Relaxed surfaces of CoNiMnGa (P4/nmm)

Miller indices refer to the conventional cell with roughly a = 4.1 Å, c = 5.7 Å. A slab's termination, or an adsorbate's site, needn't be the most stable one. Unless it was free, the lattice is the bulk crystal's, which may come from another functional.

A (100) slab (6 Co, 6 Ga, 6 Mn and 6 Ni atoms, net moment 27.9 μB), relaxed in RPBE:
24
Lattice="4.1411 0 0 0 5.7649 0 0 0 24.6328" pbc="T T F"
Ga 1.035 1.457 7.046
Mn 1.035 4.365 7.106
Co 3.106 0.084 7.225
Ni 3.106 2.842 7.25
Co 1.035 0.006 9.203
Mn 3.106 1.4 9.231
Ni 1.035 2.884 9.199
Ga 3.106 4.342 9.215
Co 3.106 0.001 11.297
Ga 1.035 1.431 11.264
Ni 3.106 2.887 11.301
Mn 1.035 4.363 11.271
Ni 1.035 2.878 13.332
Co 1.035 5.764 13.336
Mn 3.106 1.402 13.362
Ga 3.106 4.334 13.368
Ga 1.035 1.423 15.418
Ni 3.106 2.881 15.434
Mn 1.035 4.365 15.402
Co 3.106 5.759 15.429
Ni 1.035 2.923 17.383
Co 1.035 5.681 17.408
Mn 3.106 1.4 17.527
Ga 3.106 4.308 17.587

A (100) slab with H added as an adsorbate (12 Co, 12 Ga, 1 H, 12 Mn and 12 Ni atoms, net moment 55.9 μB), relaxed in RPBE with the first 24 atoms held:
49
Lattice="4.1411 5.7649 0 -4.1411 5.7649 0 0 0 24.6328" pbc="T T F"
Ga 1.035 1.457 5.796
Ga 1.035 7.222 5.796
Mn -3.106 4.365 5.856
Mn 1.035 4.365 5.856
Ni -1.035 2.842 6
Co -1.035 5.849 5.975
Co 3.106 5.849 5.975
Ni -1.035 8.607 6
Ni 1.035 2.884 7.949
Ni 1.035 8.649 7.949
Ga -1.035 4.342 7.965
Ga 3.106 4.342 7.965
Co -3.106 5.77 7.953
Co 1.035 5.77 7.953
Mn -1.035 7.165 7.981
Mn 3.106 7.165 7.981
Mn -3.106 4.363 10.021
Mn 1.035 4.363 10.021
Co -1.035 5.766 10.047
Co 3.106 5.766 10.047
Ga -3.106 7.195 10.014
Ga 1.035 7.195 10.014
Ni -1.035 2.887 10.051
Ni -1.035 8.652 10.051
Ni 1.035 2.884 12.079
Ga -1.035 4.338 12.119
Ga 3.105 4.338 12.119
Co -3.106 5.765 12.081
Co 1.035 5.766 12.094
Mn -1.034 7.169 12.108
Mn 3.104 7.169 12.108
Ni 1.035 8.645 12.095
Mn -3.107 4.378 14.149
Ga -3.106 7.188 14.14
Ni -1.034 2.88 14.18
Mn 1.035 4.362 14.156
Co -1.035 5.766 14.18
Co 3.104 5.766 14.18
Ga 1.034 7.189 14.181
Ni -1.038 8.645 14.18
Ni 1.034 8.71 16.126
Ni 1.035 2.896 16.152
Co -3.106 5.7 16.197
Co 1.034 5.68 16.169
Ga -1.035 4.312 16.33
Mn -1.017 7.168 16.303
Mn 3.085 7.168 16.302
Ga -1.037 10.077 16.33
H 1.027 1.438 17.056

A (100) slab with N added as an adsorbate (12 Co, 12 Ga, 12 Mn, 1 N and 12 Ni atoms, net moment 54.4 μB), relaxed in RPBE with the first 24 atoms held:
49
Lattice="4.1411 5.7649 0 -4.1411 5.7649 0 0 0 24.6328" pbc="T T F"
Ga 1.035 1.457 5.796
Ga 1.035 7.222 5.796
Mn -3.106 4.365 5.856
Mn 1.035 4.365 5.856
Ni -1.035 2.842 6
Co -1.035 5.849 5.975
Co 3.106 5.849 5.975
Ni -1.035 8.607 6
Ni 1.035 2.884 7.949
Ni 1.035 8.649 7.949
Ga -1.035 4.342 7.965
Ga 3.106 4.342 7.965
Co -3.106 5.77 7.953
Co 1.035 5.77 7.953
Mn -1.035 7.165 7.981
Mn 3.106 7.165 7.981
Mn -3.106 4.363 10.021
Mn 1.035 4.363 10.021
Co -1.035 5.766 10.047
Co 3.106 5.766 10.047
Ga -3.106 7.195 10.014
Ga 1.035 7.195 10.014
Ni -1.035 2.887 10.051
Ni -1.035 8.652 10.051
Ni 1.022 2.902 12.081
Ga -1.048 4.339 12.13
Ga 3.091 4.338 12.13
Co -3.12 5.753 12.082
Co 1.022 5.765 12.095
Mn -1.051 7.17 12.11
Mn 3.094 7.171 12.11
Ni 1.022 8.638 12.066
Ga 1.01 1.44 14.11
Mn 1.01 10.075 14.125
Ni -1.036 2.871 14.198
Mn 1.01 4.404 14.184
Co -1.091 5.78 14.207
Co 3.11 5.779 14.206
Ga 1.011 7.193 14.154
Ni -1.086 8.635 14.197
Ni 0.999 8.602 16.131
Co -3.141 5.549 16.162
Co 0.998 5.798 16.178
Ni 0.997 3.159 16.304
Ga -1.089 4.335 16.312
Ga 3.088 4.335 16.311
Mn -0.948 1.424 16.357
Mn -1.196 7.189 16.359
N 1 1.422 16.858

A (100) slab (12 Co, 12 Ga, 12 Mn and 12 Ni atoms, net moment 55.7 μB), relaxed in RPBE with the first 24 atoms held:
48
Lattice="4.1411 5.7649 0 -4.1411 5.7649 0 0 0 24.6328" pbc="T T F"
Ga 1.035 1.457 5.796
Ga 1.035 7.222 5.796
Mn -3.106 4.365 5.856
Mn 1.035 4.365 5.856
Ni -1.035 2.842 6
Co -1.035 5.849 5.975
Co 3.106 5.849 5.975
Ni -1.035 8.607 6
Ni 1.035 2.884 7.949
Ni 1.035 8.649 7.949
Ga -1.035 4.342 7.965
Ga 3.106 4.342 7.965
Co -3.106 5.77 7.953
Co 1.035 5.77 7.953
Mn -1.035 7.165 7.981
Mn 3.106 7.165 7.981
Mn -3.106 4.363 10.021
Mn 1.035 4.363 10.021
Co -1.035 5.766 10.047
Co 3.106 5.766 10.047
Ga -3.106 7.195 10.014
Ga 1.035 7.195 10.014
Ni -1.035 2.887 10.051
Ni -1.035 8.652 10.051
Ni 1.035 2.879 12.082
Ga -1.035 4.336 12.117
Ga 3.106 4.336 12.117
Co -3.106 5.766 12.085
Co 1.035 5.767 12.085
Mn -1.035 7.168 12.11
Mn 3.106 7.168 12.11
Ni 1.035 8.644 12.081
Mn 1.035 4.368 14.15
Ni -1.034 2.885 14.18
Mn -3.106 4.367 14.15
Co -1.035 5.761 14.177
Co 3.106 5.761 14.177
Ga -3.106 7.189 14.165
Ga 1.035 7.191 14.165
Ni -1.037 8.65 14.18
Ni 1.035 2.923 16.129
Ni 1.035 8.688 16.132
Co -3.106 5.687 16.157
Co 1.035 5.689 16.157
Ga -1.035 4.312 16.336
Mn -1.035 7.169 16.273
Mn 3.106 7.169 16.273
Ga -1.036 10.077 16.336
